Relaxed structures from a DFT study of the bcc Mo(110) / 7 atomic planes of bcc Ta(110) / bcc Mo(110) junction

They can include metastable forms and reference structures, such as a clean host or a free molecule. Learned potentials proposed many of the starting structures, and made any amorphous part.

The stack (Mo40Ta28), relaxed in r2SCAN under constraints:
68
Lattice="5.5462 0 0 -1.8487 5.229 0 0 0 50" pbc="T T F"
Mo 0.924 1.307 6.5
Mo 3.697 1.307 6.5
Mo 0 3.922 6.5
Mo 2.773 3.922 6.5
Mo 0 0 8.696
Mo 2.773 0 8.696
Mo -0.924 2.615 8.696
Mo 1.849 2.615 8.696
Mo 0.925 1.307 10.901
Mo 3.698 1.307 10.901
Mo 0 3.921 10.901
Mo 2.773 3.921 10.901
Mo 0 0 13.098
Mo 2.774 0 13.098
Mo -0.924 2.614 13.098
Mo 1.849 2.614 13.098
Mo 0.925 1.307 15.271
Mo 3.698 1.307 15.27
Mo 0 3.921 15.271
Mo 2.774 3.921 15.27
Ta 0 0 17.537
Ta -0.925 2.614 17.537
Ta 1.849 2.614 17.537
Ta 0.925 5.228 17.537
Ta 0.924 1.307 19.95
Ta 3.697 1.307 19.951
Ta -0.001 3.922 19.95
Ta 2.773 3.922 19.951
Ta 0 0 22.364
Ta 2.772 0 22.364
Ta -0.924 2.614 22.364
Ta 1.848 2.614 22.364
Ta 0.924 1.307 24.785
Ta 3.697 1.307 24.784
Ta 0 3.921 24.785
Ta 2.773 3.921 24.784
Ta 5.546 0 27.204
Ta 1.849 2.614 27.205
Ta 4.621 2.614 27.204
Ta 0.924 5.228 27.204
Ta 0.924 1.307 29.618
Ta 3.697 1.307 29.618
Ta -0.001 3.921 29.618
Ta 2.772 3.921 29.618
Ta 2.771 0 32.032
Ta 5.545 0 32.032
Ta 1.847 2.614 32.032
Ta 4.621 2.614 32.032
Mo 0.923 1.307 34.298
Mo 3.696 1.307 34.297
Mo -0.001 3.922 34.298
Mo 2.772 3.922 34.297
Mo 1.848 2.614 36.47
Mo 4.621 2.614 36.47
Mo 0.923 5.228 36.47
Mo 3.696 5.228 36.47
Mo 0.924 1.306 38.666
Mo 3.697 1.306 38.666
Mo 0 3.921 38.666
Mo 2.773 3.921 38.666
Mo -0.923 2.612 40.871
Mo 1.85 2.612 40.871
Mo -1.847 5.227 40.871
Mo 0.926 5.227 40.871
Mo 0.926 1.305 43.066
Mo 3.699 1.305 43.066
Mo 0.001 3.919 43.066
Mo 2.774 3.919 43.066

One of the parted halves (Mo20Ta28), relaxed in r2SCAN with the first 8 atoms held:
48
Lattice="5.5462 0 0 -1.8487 5.229 0 0 0 50" pbc="T T F"
Mo 0.924 1.307 6.5
Mo 3.697 1.307 6.5
Mo 0 3.922 6.5
Mo 2.773 3.922 6.5
Mo 0 0 8.696
Mo 2.773 0 8.696
Mo -0.924 2.615 8.696
Mo 1.849 2.615 8.696
Mo 0.924 1.308 10.901
Mo 3.697 1.308 10.901
Mo 0 3.922 10.901
Mo 2.773 3.922 10.901
Mo 0 0.001 13.098
Mo 2.773 0.001 13.098
Mo -0.925 2.616 13.098
Mo 1.849 2.616 13.098
Mo 0.924 1.309 15.27
Mo 3.697 1.309 15.27
Mo 0 3.924 15.27
Mo 2.772 3.924 15.27
Ta -0.001 0.003 17.536
Ta 2.772 0.002 17.537
Ta -0.925 2.617 17.536
Ta 1.848 2.617 17.536
Ta 0.923 1.311 19.95
Ta 2.772 3.925 19.95
Ta 3.696 1.311 19.95
Ta -0.001 3.925 19.95
Ta -0.001 0.004 22.362
Ta 2.771 0.004 22.362
Ta 1.846 2.618 22.362
Ta 4.619 2.619 22.362
Ta 0.921 1.312 24.785
Ta 3.694 1.312 24.784
Ta -0.003 3.927 24.785
Ta 2.77 3.926 24.785
Ta 2.77 0.005 27.21
Ta 5.543 0.005 27.21
Ta 1.845 2.619 27.21
Ta 4.618 2.619 27.21
Ta 0.92 1.312 29.603
Ta 3.694 1.312 29.603
Ta -0.004 3.927 29.603
Ta 2.769 3.927 29.602
Ta 2.769 0.005 31.941
Ta 5.542 0.005 31.942
Ta 1.844 2.62 31.942
Ta 4.618 2.62 31.942

One of the parted halves (Mo20), relaxed in r2SCAN with the first 8 atoms held:
20
Lattice="5.5462 0 0 -1.8487 5.229 0 0 0 50" pbc="T T F"
Mo -0.923 2.612 40.871
Mo 1.85 2.612 40.871
Mo -1.847 5.227 40.871
Mo 0.926 5.227 40.871
Mo 0.926 1.305 43.066
Mo 3.699 1.305 43.066
Mo 0.001 3.919 43.066
Mo 2.774 3.919 43.066
Mo 0.926 1.307 34.379
Mo 3.699 1.306 34.38
Mo 0.001 3.92 34.38
Mo 2.775 3.921 34.38
Mo -0.923 2.613 36.451
Mo 1.851 2.613 36.452
Mo -1.847 5.228 36.451
Mo 0.926 5.228 36.452
Mo 0.926 1.306 38.671
Mo 3.699 1.305 38.67
Mo 0.001 3.92 38.67
Mo 2.775 3.92 38.67
